Relaxed surfaces of HfTa3Ga2 (Fmm2)

Miller indices refer to the conventional cell with roughly a = 5.1 Å, b = 9.1 Å, c = 9.0 Å. A slab's termination, or an adsorbate's site, needn't be the most stable one. Unless it was free, the lattice is the bulk crystal's, which may come from another functional.

A (111) slab (8 Ga, 4 Hf and 12 Ta atoms), relaxed in r2SCAN with the first 10 atoms held:
24
Lattice="5.1554 0 0 1.2792 5.0406 0 0 0 29.7257" pbc="T T F"
Ga 2.469 4.805 11.848
Ta 3.779 0.539 12.237
Ta 3.779 3.04 13.468
Ga 1.19 3.821 13.845
Hf 1.306 1.109 14.235
Ta 3.743 0.49 15.491
Ga 5.066 2.837 15.843
Ta 2.499 3.613 16.232
Ta 1.22 1.073 17.463
Ga 3.787 1.854 17.841
Ga 3.724 1.698 7.612
Ta 3.365 4.409 7.697
Ta 1.151 2.514 8.414
Ta 5.105 0.02 9.435
Ga 2.532 0.77 9.871
Hf 3.863 3.096 10.169
Ta 1.139 2.455 11.468
Hf 5.196 4.177 18.24
Ta 2.478 3.533 19.582
Ga 2.466 0.844 19.847
Ta 5.076 1.58 20.237
Ta 5.21 4.145 21.239
Hf 2.92 2.206 22.139
Ga 2.562 4.945 22.071

A (101) slab (10 Ga, 5 Hf and 15 Ta atoms), relaxed in r2SCAN with the first 8 atoms held:
30
Lattice="5.1554 0 0 0 9.0441 0 0 0 25.3068" pbc="T T F"
Ta 1.146 4.522 11.127
Hf 2.585 0 11.953
Ga 1.19 2.261 12.633
Ta 3.779 3.128 12.639
Ta 3.779 5.916 12.639
Ga 1.19 6.783 12.633
Ta 5.022 0 13.353
Hf 1.306 4.522 14.18
Hf 5.147 0 7.73
Ga 3.604 2.268 7.901
Ga 3.604 6.776 7.901
Ta 1.046 3.139 8.436
Ta 1.046 5.905 8.436
Ta 2.504 0 9.024
Hf 3.814 4.522 9.529
Ta 5.099 1.432 10.334
Ta 5.099 7.612 10.334
Ga 2.54 2.274 10.438
Ga 2.54 6.77 10.438
Ta 2.466 1.444 14.943
Ga 5.001 2.265 14.862
Ga 5.001 6.779 14.862
Ta 2.466 7.6 14.943
Ta 3.744 4.522 15.784
Hf 5.086 0 16.418
Ta 1.373 3.127 16.878
Ta 1.373 5.917 16.878
Ta 2.514 0 17.354
Ga 3.913 2.347 17.411
Ga 3.913 6.697 17.411

A (110) slab (10 Ga, 5 Hf and 15 Ta atoms), relaxed in r2SCAN:
30
Lattice="5.2004 0 0 0 8.9406 0 0 0 25.3086" pbc="T T F"
Ga 5.197 0.867 7.938
Ta 1.394 3.103 7.942
Ga 5.12 5.41 7.934
Hf 2.597 8.913 8.232
Ta 2.512 6.125 8.429
Ta 3.991 3.123 8.983
Ta 0.189 7.579 9.589
Ta 1.407 1.643 10.326
Ga 4.019 0.845 10.396
Hf 1.392 4.519 10.407
Ga 4.032 5.386 10.452
Ta 2.545 7.568 11.071
Ta 4.125 3.101 11.936
Hf 0.128 0.019 12.654
Ga 2.728 0.894 12.654
Ga 2.728 5.352 12.654
Ta 0.128 6.179 12.654
Ta 1.332 3.101 13.372
Ta 2.911 7.568 14.238
Ga 1.437 0.845 14.912
Hf 4.064 4.519 14.902
Ga 1.425 5.386 14.857
Ta 4.049 1.643 14.982
Ta 0.067 7.579 15.719
Ta 1.465 3.123 16.326
Ta 2.944 6.125 16.88
Hf 2.859 8.913 17.077
Ga 0.259 0.867 17.371
Ta 4.063 3.103 17.367
Ga 0.336 5.41 17.375

A (131) slab (10 Ga, 5 Hf and 15 Ta atoms), relaxed in r2SCAN with the first 10 atoms held:
30
Lattice="5.1554 0 0 -1.3179 8.0669 0 0 0 26.2343" pbc="T T F"
Ta -0.172 7.604 11.025
Ga 3.748 3.246 11.245
Ga 2.469 1.402 12.493
Hf -0.012 5.075 12.736
Ta 2.461 7.133 13.027
Ta -0.098 1.883 13.215
Ta 2.425 3.916 13.521
Ga -0.128 7.625 13.741
Ga 3.748 5.781 14.99
Hf 2.585 1.388 15.233
Ga 3.787 0.852 7.377
Hf 1.24 4.205 7.794
Ta 3.688 6.476 8.263
Ta 1.069 1.192 8.411
Ga 1.129 6.938 8.51
Ta 3.763 3.223 8.603
Ga -0.062 5.105 10.012
Hf 3.831 0.674 10.21
Ta 1.181 2.774 10.553
Ta 2.496 5.613 10.674
Ta -0.09 3.394 15.564
Ta 1.183 6.232 15.696
Ta 5.031 0.249 16.068
Ga 2.475 3.915 16.182
Ga 1.267 2.072 17.743
Hf 3.774 5.792 17.75
Ta 1.32 7.791 17.881
Ta 3.862 2.517 17.968
Ta 1.128 4.787 18.264
Ga 5.069 0.21 18.921

A (113) slab (10 Ga, 5 Hf and 15 Ta atoms), relaxed in r2SCAN with the first 9 atoms held:
30
Lattice="5.2004 0 0 1.396 8.0537 0 0 0 26.1554" pbc="T T F"
Ta 2.608 5.389 10.991
Ga 5.264 1.725 11.218
Ga 3.996 3.583 12.458
Ta 2.848 7.959 12.706
Ta 5.328 5.878 13.042
Hf 1.396 3.099 13.183
Ta 3.876 1.05 13.47
Ga 2.728 5.44 13.697
Ga 1.46 7.298 14.937
Ga 5.383 4.15 7.316
Ta 2.758 0.692 8.011
Hf 2.664 3.675 8.238
Ta 1.37 6.439 8.262
Ga 3.982 6.058 8.525
Ta 5.243 1.739 8.569
Ga 2.712 7.891 10.033
Ta 5.384 4.248 10.184
Ta 2.668 2.127 10.562
Hf 5.305 7.408 10.684
Ta 4.107 3.612 15.262
Ta 1.414 1.572 15.604
Hf 4.06 6.841 15.614
Ta 1.344 4.757 16.006
Ga 4.011 1.129 16.162
Ga 2.733 2.962 17.642
Ta 1.473 7.266 17.612
Ta 4.183 5.279 17.863
Ta 2.595 0.189 18.199
Hf 5.34 2.416 18.171
Ga 1.441 4.926 18.849

A (010) slab (6 Ga, 3 Hf and 9 Ta atoms), relaxed in r2SCAN with the first 6 atoms held:
18
Lattice="5.136 0 0 -2.568 4.4703 0 0 0 27.1726" pbc="T T F"
Ta 2.568 2.797 12.022
Hf 0 4.457 12.022
Ta 0 1.363 13.416
Ga -1.284 3.585 14.283
Ga 1.284 3.585 14.283
Ta 2.568 1.363 15.15
Hf 2.568 4.33 7.469
Ta 0 2.643 7.727
Ta 2.568 1.386 8.709
Ga -1.309 3.621 9.78
Ga 1.309 3.621 9.78
Ta 0 1.413 10.607
Ta 0 2.814 16.606
Hf 2.568 4.454 16.565
Ta 2.568 1.42 17.884
Ga -1.281 3.677 18.983
Ga 1.281 3.677 18.983
Ta 0 1.457 19.149

A (100) slab (10 Ga, 5 Hf and 15 Ta atoms), relaxed in r2SCAN:
30
Lattice="6.3587 0 0 0.0732 6.3583 0 0 0 27.8401" pbc="T T F"
Ga 4.014 5.356 7.504
Hf 6.324 0.016 8.709
Ta 5.186 3.236 8.91
Ta 3.288 1.294 8.984
Ta 2.009 4.351 9.001
Ga 0.985 2.162 9.967
Ga 4.237 5.411 10.078
Ta 1.974 0.017 11.296
Ta 5.198 1.195 11.32
Hf 3.198 3.207 11.345
Ta 6.406 4.38 11.299
Ga 0.987 2.214 12.621
Ga 4.221 5.407 12.633
Hf 0.018 0.002 13.92
Ta 3.188 1.236 13.92
Ta 5.157 3.167 13.92
Ta 2.061 4.356 13.92
Ga 0.987 2.214 15.219
Ga 4.221 5.407 15.207
Ta 1.974 0.017 16.544
Ta 5.198 1.195 16.52
Hf 3.198 3.207 16.495
Ta 6.406 4.38 16.541
Ga 4.237 5.411 17.762
Ga 0.985 2.162 17.873
Ta 2.009 4.351 18.839
Ta 3.288 1.294 18.856
Ta 5.186 3.236 18.93
Hf 6.324 0.016 19.131
Ga 4.014 5.356 20.336

A (021) slab (12 Ga, 6 Hf and 18 Ta atoms), relaxed in r2SCAN with the first 12 atoms held:
36
Lattice="5.136 0 0 -2.568 10.0192 0 0 0 25.8375" pbc="T T F"
Ta 2.568 0.455 11.535
Ta 2.568 3.793 11.662
Ga -1.284 6.168 11.891
Ga 1.284 6.168 11.891
Ta 2.568 8.565 12.132
Hf 0 1.936 12.285
Ta 0 4.444 13.553
Ta 0 7.782 13.68
Ga 1.284 0.137 13.909
Ga 3.852 0.137 13.909
Ta 2.568 2.535 14.149
Hf 2.568 5.925 14.302
Ta 0 2.585 7.665
Ga -1.283 8.224 7.706
Ga 1.283 8.224 7.706
Ta 0 5.652 7.842
Hf 2.568 3.864 8.146
Ta 2.568 0.637 8.251
Ta 2.568 6.428 9.424
Ta 2.568 9.836 9.572
Ga 1.291 2.187 9.929
Ga 3.845 2.187 9.929
Ta 0 4.524 10.17
Hf 0 7.956 10.206
Ta 0 1.795 15.627
Ta 2.568 8.456 15.63
Ga 1.267 4.13 15.889
Ga 3.87 4.13 15.889
Ta 0 6.52 16.224
Hf 0 9.895 16.386
Ta 2.568 2.441 17.525
Ta 2.568 5.703 17.542
Ta 0 0.713 17.983
Ga -1.311 8.079 18.123
Ga 1.311 8.079 18.123
Hf 0 3.79 18.31

A (133) slab (12 Ga, 6 Hf and 18 Ta atoms), relaxed in r2SCAN with the first 14 atoms held:
36
Lattice="6.3587 0 0 3.1428 8.3342 0 0 0 26.6072" pbc="T T F"
Ta 3.322 0.366 11.271
Ta 7.699 5.861 11.418
Ga 5.52 4.304 11.826
Ta 1.323 2.725 12.287
Hf 3.299 8.235 12.399
Ga 5.52 6.678 12.805
Ta 3.322 5.114 13.23
Ta 4.556 2.275 13.377
Ga 2.377 0.718 13.785
Ta 7.682 7.472 14.246
Hf 6.515 4.648 14.358
Ga 2.377 3.092 14.764
Ta 6.538 1.527 15.189
Ta 4.556 7.023 15.337
Ga 2.162 3.055 7.75
Ta 4.497 4.519 7.897
Ta 4.286 1.688 8.533
Hf 6.333 7.267 8.544
Ga 2.208 5.52 8.758
Ta 6.505 3.931 9.43
Ta 1.408 1.179 9.57
Ga 8.738 7.892 9.684
Ta 4.499 6.258 10.262
Hf 3.269 3.506 10.415
Ga 5.504 1.913 10.881
Ga 2.4 5.486 15.743
Hf 3.391 1.093 16.317
Ta 4.558 3.856 16.321
Ga 8.68 7.814 16.842
Ta 6.449 6.22 17.073
Ta 1.386 3.469 17.194
Ta 1.539 0.088 17.92
Ga 5.759 1.832 17.855
Hf 3.516 5.748 18.255
Ta 3.451 2.823 18.708
Ga 5.735 4.306 18.92
